Relaxed structures from a DFT study of the reaction O-H* + BCl3 → O-BCl2* + HCl (first ligand exchange) on amorphous InGaZnO4 with 6.9 OH per nm²

They can include metastable forms, forms that only their symmetry keeps from distorting, and reference structures, such as a clean host or a free molecule. Many lattices were held, and may come from another functional. Learned potentials proposed many of the starting structures, and made any amorphous part.

A slab (1 B, 2 Cl, 12 Ga, 13 H, 12 In, 55 O and 12 Zn atoms), relaxed in r2SCAN+rVV10 with the first 49 atoms held:
107
Lattice="10.829 0 0 0.3179 10.7511 0 0 0 27.5" pbc="T T F"
H 6.159 1.301 6.038
H 9.985 6.903 6
O 6.706 1.677 6.732
H 1.831 8.44 6.737
O 10.09 6.826 6.95
O 8.868 9.608 7.05
H 6.772 5.285 7.134
O 2.513 8.651 7.381
H 3.297 10.146 7.561
Zn 3.717 7.121 7.902
Zn 6.086 3.032 8.03
O 6.423 4.947 7.963
O 2.601 5.678 8.016
In 7.698 0.346 8.124
Zn 0.766 6.134 8.088
Ga 9.493 8.29 8.071
O 3.888 10.652 8.162
O 5.386 7.717 8.442
O 4.489 2.702 9.114
O 0.259 7.92 9.051
O 1.716 3.176 9.243
Zn 1.709 9.127 9.236
Ga 4.83 9.322 9.173
O 7.258 2.042 9.269
In 2.622 1.39 9.402
H 9.552 5.044 9.396
O 10.501 5.272 9.447
O 6.345 10.305 9.376
O 8.415 7.617 9.45
In 3.377 4.463 9.578
In 6.727 6.307 9.645
O 9.246 10.389 9.787
O 0.994 0.127 9.881
O 3.435 8.629 10.243
In 5.629 1.426 10.6
O 8.09 4.944 10.619
O 4.987 5.459 10.582
Ga 10.218 0.599 10.681
O 9.913 2.411 10.734
Zn 8.079 2.971 10.749
In 10.23 7.105 10.838
In 7.68 9.351 10.783
In 0.573 3.853 10.89
O 3.678 0.929 11.12
O 2.184 5.177 11.183
Zn 4.381 7.154 11.381
O 6.287 7.765 11.385
O 6.467 2.804 11.964
Zn 2.419 8.977 11.968
O 0.561 8.513 11.88
O 6.588 0.073 11.984
O 1.546 2.355 12.11
O 10.402 5.536 12.216
Zn 5.656 4.566 12.314
Ga 8.675 4.976 12.444
O 9.959 0.35 12.537
O 8.762 8.301 12.474
Ga 2.901 1.193 12.875
O 3.308 7.318 12.909
Ga 7.093 7.532 13.069
Ga 10.27 9.336 13.088
O 8.89 3.294 13.212
O 7.171 5.706 13.223
In 2.292 5.427 13.291
O 3.071 10.095 13.33
In 10.762 2.215 13.446
In 6.556 1.282 13.605
O 4.249 4.601 13.687
O 4.46 1.647 13.885
O 6.046 8.437 14.247
Zn 4.13 8.584 14.183
O 1.633 1.33 14.459
O 0.956 4.065 14.521
Ga 4.706 3.229 14.806
O 1.301 6.61 14.829
O 10.779 9.6 14.852
O 6.595 2.954 15.034
Ga 8.395 3.408 15.035
O 7.462 0.046 15.061
Zn 1.918 10.254 15.133
H 1.869 7.275 15.29
O 9.755 2.159 15.462
O 9.113 5.019 15.522
Zn 9.27 0.333 15.636
O 2.886 8.632 15.711
Ga 6.96 9.247 15.653
Ga 0.212 5.354 15.767
O 8.368 8.092 15.921
In 1.408 2.51 16.132
O 3.568 3.102 16.299
Zn 10.379 8.406 16.306
H 3.316 8.732 16.573
Ga 8.512 6.392 16.66
O 1.154 0.555 16.902
O 5.676 9.368 16.93
H 3.677 3.799 16.957
O 10.356 6.668 17.014
O 0.941 4.24 17.195
H 5.644 10.216 17.383
O 10.181 10.257 17.43
O 7.148 5.785 17.646
B 0.408 0.089 17.96
H 0.445 4.202 18.022
H 6.614 6.509 17.992
H 9.566 10.19 18.173
Cl 1.511 9.365 18.817
Cl 10.753 1.447 19.174

A slab (1 B, 2 Cl, 12 Ga, 13 H, 12 In, 55 O and 12 Zn atoms), relaxed in r2SCAN+rVV10 with the first 49 atoms held:
107
Lattice="10.829 0 0 0.3179 10.7511 0 0 0 27.5" pbc="T T F"
H 6.159 1.301 6.038
H 9.985 6.903 6
O 6.706 1.677 6.732
H 1.831 8.44 6.737
O 10.09 6.826 6.95
O 8.868 9.608 7.05
H 6.772 5.285 7.134
O 2.513 8.651 7.381
H 3.297 10.146 7.561
Zn 3.717 7.121 7.902
Zn 6.086 3.032 8.03
O 6.423 4.947 7.963
O 2.601 5.678 8.016
In 7.698 0.346 8.124
Zn 0.766 6.134 8.088
Ga 9.493 8.29 8.071
O 3.888 10.652 8.162
O 5.386 7.717 8.442
O 4.489 2.702 9.114
O 0.259 7.92 9.051
O 1.716 3.176 9.243
Zn 1.709 9.127 9.236
Ga 4.83 9.322 9.173
O 7.258 2.042 9.269
In 2.622 1.39 9.402
H 9.552 5.044 9.396
O 10.501 5.272 9.447
O 6.345 10.305 9.376
O 8.415 7.617 9.45
In 3.377 4.463 9.578
In 6.727 6.307 9.645
O 9.246 10.389 9.787
O 0.994 0.127 9.881
O 3.435 8.629 10.243
In 5.629 1.426 10.6
O 8.09 4.944 10.619
O 4.987 5.459 10.582
Ga 10.218 0.599 10.681
O 9.913 2.411 10.734
Zn 8.079 2.971 10.749
In 10.23 7.105 10.838
In 7.68 9.351 10.783
In 0.573 3.853 10.89
O 3.678 0.929 11.12
O 2.184 5.177 11.183
Zn 4.381 7.154 11.381
O 6.287 7.765 11.385
O 6.467 2.804 11.964
Zn 2.419 8.977 11.968
O 0.574 8.497 11.889
O 6.587 0.074 11.991
O 1.534 2.355 12.13
O 10.405 5.529 12.221
Zn 5.658 4.575 12.296
Ga 8.68 4.959 12.441
O 8.785 8.314 12.402
O 9.955 0.34 12.528
Ga 2.893 1.192 12.876
O 3.292 7.313 12.904
Ga 7.148 7.525 13.078
Ga 10.289 9.33 13.099
O 8.901 3.274 13.208
O 7.177 5.695 13.222
In 2.272 5.436 13.284
O 3.043 10.101 13.345
In 10.753 2.16 13.469
In 6.526 1.282 13.603
O 4.239 4.615 13.659
O 4.44 1.66 13.903
O 5.995 8.503 14.149
Zn 4.083 8.584 14.17
O 1.65 1.349 14.485
O 0.941 4.069 14.545
Ga 4.711 3.263 14.786
O 1.27 6.615 14.826
O 10.825 9.657 14.843
O 6.58 2.949 15.032
Ga 8.386 3.339 15.017
O 7.408 0.098 15.133
O 8.466 7.918 15.205
Zn 1.915 10.302 15.215
H 1.839 7.29 15.27
Ga 7.137 9.164 15.419
O 9.733 2.11 15.474
O 9.074 4.93 15.565
O 2.879 8.645 15.738
Zn 9.241 0.32 15.825
Ga 0.174 5.357 15.763
In 1.503 2.582 16.126
Zn 10.352 8.415 16.232
O 3.614 3.224 16.31
Ga 8.437 6.457 16.389
H 3.272 8.546 16.618
H 3.699 3.997 16.885
O 10.229 6.687 16.947
O 1.407 0.683 17.021
O 6.191 8.897 17.039
O 6.798 6.518 17.118
O 0.94 4.306 17.202
O 9.895 9.963 17.377
H 6.101 9.649 17.639
H 0.718 0.436 17.652
B 6.339 7.568 17.871
H 0.517 4.383 18.064
H 9.24 9.767 18.06
Cl 4.613 7.276 18.544
Cl 7.543 8.113 19.261

A slab (1 B, 2 Cl, 12 Ga, 13 H, 12 In, 55 O and 12 Zn atoms), relaxed in r2SCAN+rVV10 with the first 49 atoms held:
107
Lattice="10.829 0 0 0.3179 10.7511 0 0 0 27.5" pbc="T T F"
H 6.159 1.301 6.038
H 9.985 6.903 6
O 6.706 1.677 6.732
H 1.832 8.44 6.737
O 10.09 6.826 6.95
O 8.868 9.608 7.05
H 6.772 5.285 7.134
O 2.513 8.651 7.381
H 3.297 10.146 7.561
Zn 3.717 7.121 7.902
Zn 6.086 3.032 8.03
O 6.423 4.947 7.963
O 2.601 5.678 8.016
In 7.698 0.346 8.124
Zn 0.766 6.134 8.088
Ga 9.493 8.29 8.071
O 3.888 10.652 8.162
O 5.386 7.717 8.442
O 4.489 2.702 9.114
O 0.259 7.92 9.051
O 1.716 3.176 9.243
Zn 1.709 9.127 9.236
Ga 4.83 9.322 9.173
O 7.258 2.042 9.269
In 2.622 1.39 9.402
H 9.552 5.044 9.396
O 10.501 5.272 9.447
O 8.415 7.617 9.45
O 6.345 10.305 9.376
In 3.377 4.463 9.578
In 6.727 6.307 9.645
O 9.246 10.39 9.787
O 0.994 0.127 9.881
O 3.435 8.628 10.243
In 5.629 1.426 10.6
O 8.09 4.944 10.619
O 4.987 5.459 10.582
Ga 10.218 0.599 10.681
O 9.913 2.411 10.734
Zn 8.079 2.971 10.749
In 10.23 7.105 10.838
In 7.68 9.351 10.783
In 0.573 3.853 10.89
O 3.678 0.929 11.12
O 2.184 5.177 11.183
Zn 4.381 7.154 11.381
O 6.286 7.765 11.385
O 6.467 2.804 11.964
Zn 2.419 8.978 11.968
O 0.557 8.498 11.921
O 6.572 0.062 11.984
O 1.542 2.346 12.111
O 10.407 5.54 12.212
Zn 5.658 4.566 12.302
Ga 8.677 4.99 12.441
O 9.97 0.33 12.544
O 8.756 8.305 12.498
Ga 2.897 1.19 12.874
O 3.327 7.335 12.917
Ga 7.084 7.532 13.067
Ga 10.269 9.326 13.139
O 8.878 3.287 13.15
O 7.159 5.706 13.206
In 2.302 5.455 13.282
O 3.067 10.099 13.326
In 10.75 2.206 13.431
In 6.542 1.276 13.6
O 4.251 4.615 13.676
O 4.449 1.657 13.886
Zn 4.149 8.625 14.182
O 6.068 8.398 14.299
O 1.624 1.312 14.465
O 0.983 4.076 14.493
Ga 4.721 3.248 14.788
O 1.293 6.634 14.817
O 10.732 9.598 14.94
O 7.448 0.041 15.044
O 6.596 2.955 15.017
Ga 8.385 3.43 14.972
Zn 1.877 10.26 15.167
H 1.866 7.28 15.291
O 9.744 2.196 15.393
O 9.093 5.072 15.364
Zn 9.236 0.367 15.64
Ga 0.195 5.347 15.716
O 2.907 8.681 15.715
Ga 6.963 9.258 15.695
In 1.466 2.553 16.09
O 8.385 8.174 16.132
O 3.606 3.122 16.298
Zn 10.433 8.389 16.462
H 3.391 8.804 16.545
Ga 8.494 6.373 16.605
H 3.704 3.835 16.941
O 5.589 9.478 16.87
O 1.1 0.665 16.961
O 10.314 6.558 17.004
O 0.96 4.256 17.16
H 5.577 10.342 17.292
O 7.086 5.652 17.452
O 9.656 0.344 17.612
H 6.584 6.316 17.937
B 0.25 0.346 17.981
H 0.494 4.274 18.003
Cl 0.853 9.069 18.324
H 9.065 0.189 18.356
Cl 0.496 1.216 19.591

A slab (1 B, 2 Cl, 12 Ga, 13 H, 12 In, 55 O and 12 Zn atoms), relaxed in r2SCAN+rVV10 with the first 49 atoms held:
107
Lattice="10.829 0 0 0.3179 10.7511 0 0 0 27.5" pbc="T T F"
H 6.159 1.301 6.038
H 9.985 6.903 6
O 6.706 1.677 6.732
H 1.831 8.44 6.737
O 10.09 6.826 6.95
O 8.868 9.608 7.05
H 6.772 5.285 7.134
O 2.513 8.651 7.381
H 3.297 10.146 7.561
Zn 3.717 7.121 7.902
Zn 6.086 3.032 8.03
O 6.423 4.947 7.963
O 2.601 5.678 8.016
In 7.698 0.346 8.124
Zn 0.766 6.134 8.088
Ga 9.493 8.29 8.071
O 3.888 10.652 8.162
O 5.386 7.717 8.442
O 4.489 2.702 9.114
O 0.259 7.92 9.051
O 1.716 3.176 9.243
Zn 1.709 9.127 9.236
Ga 4.83 9.322 9.173
O 7.258 2.042 9.269
In 2.622 1.39 9.402
H 9.552 5.044 9.396
O 10.501 5.272 9.447
O 6.345 10.305 9.376
O 8.415 7.617 9.45
In 3.377 4.463 9.578
In 6.727 6.307 9.645
O 9.246 10.389 9.787
O 0.994 0.127 9.881
O 3.435 8.629 10.243
In 5.629 1.426 10.6
O 8.09 4.944 10.619
O 4.987 5.459 10.582
Ga 10.218 0.599 10.681
O 9.913 2.411 10.734
Zn 8.079 2.971 10.749
In 10.23 7.105 10.838
In 7.68 9.351 10.783
In 0.573 3.853 10.89
O 3.678 0.929 11.12
O 2.184 5.177 11.183
Zn 4.381 7.154 11.381
O 6.287 7.765 11.385
O 6.467 2.804 11.964
Zn 2.419 8.977 11.968
O 0.567 8.499 11.891
O 6.587 0.076 11.975
O 1.54 2.358 12.12
O 10.402 5.531 12.221
Zn 5.669 4.577 12.299
O 8.771 8.316 12.446
O 9.962 0.342 12.53
Ga 8.674 4.971 12.453
Ga 2.892 1.193 12.869
O 3.301 7.321 12.909
Ga 7.114 7.56 13.097
Ga 10.279 9.333 13.098
O 8.894 3.266 13.193
O 7.175 5.722 13.232
In 2.303 5.437 13.284
O 3.027 10.108 13.334
In 10.757 2.173 13.451
In 6.54 1.272 13.598
O 4.26 4.615 13.672
O 4.45 1.65 13.878
O 5.99 8.516 14.191
Zn 4.086 8.622 14.162
O 1.638 1.344 14.472
O 0.994 4.075 14.533
Ga 4.711 3.238 14.778
O 1.33 6.622 14.857
O 10.804 9.623 14.852
O 6.59 2.967 15.032
Ga 8.404 3.338 15.013
O 7.433 0.053 15.058
Zn 1.886 10.299 15.202
H 1.882 7.287 15.327
O 9.148 4.966 15.411
O 8.35 7.944 15.435
O 9.756 2.12 15.468
Ga 6.993 9.218 15.594
Ga 0.232 5.356 15.749
Zn 9.222 0.32 15.756
O 2.925 8.706 15.769
In 1.488 2.558 16.123
O 3.603 3.143 16.286
Zn 10.279 8.434 16.275
Ga 8.504 6.388 16.372
H 3.415 8.845 16.59
O 1.368 0.664 17.028
H 3.846 3.7 17.038
O 10.264 6.671 16.964
O 0.904 4.268 17.214
O 6.08 9.213 17.157
O 7.012 6.058 17.399
O 9.907 10.041 17.382
H 6.048 8.309 17.495
H 0.602 0.424 17.569
H 0.352 4.281 18.003
B 6.702 4.957 18.036
H 9.2 9.975 18.032
Cl 7.825 3.575 18.214
Cl 5.1 4.777 18.793
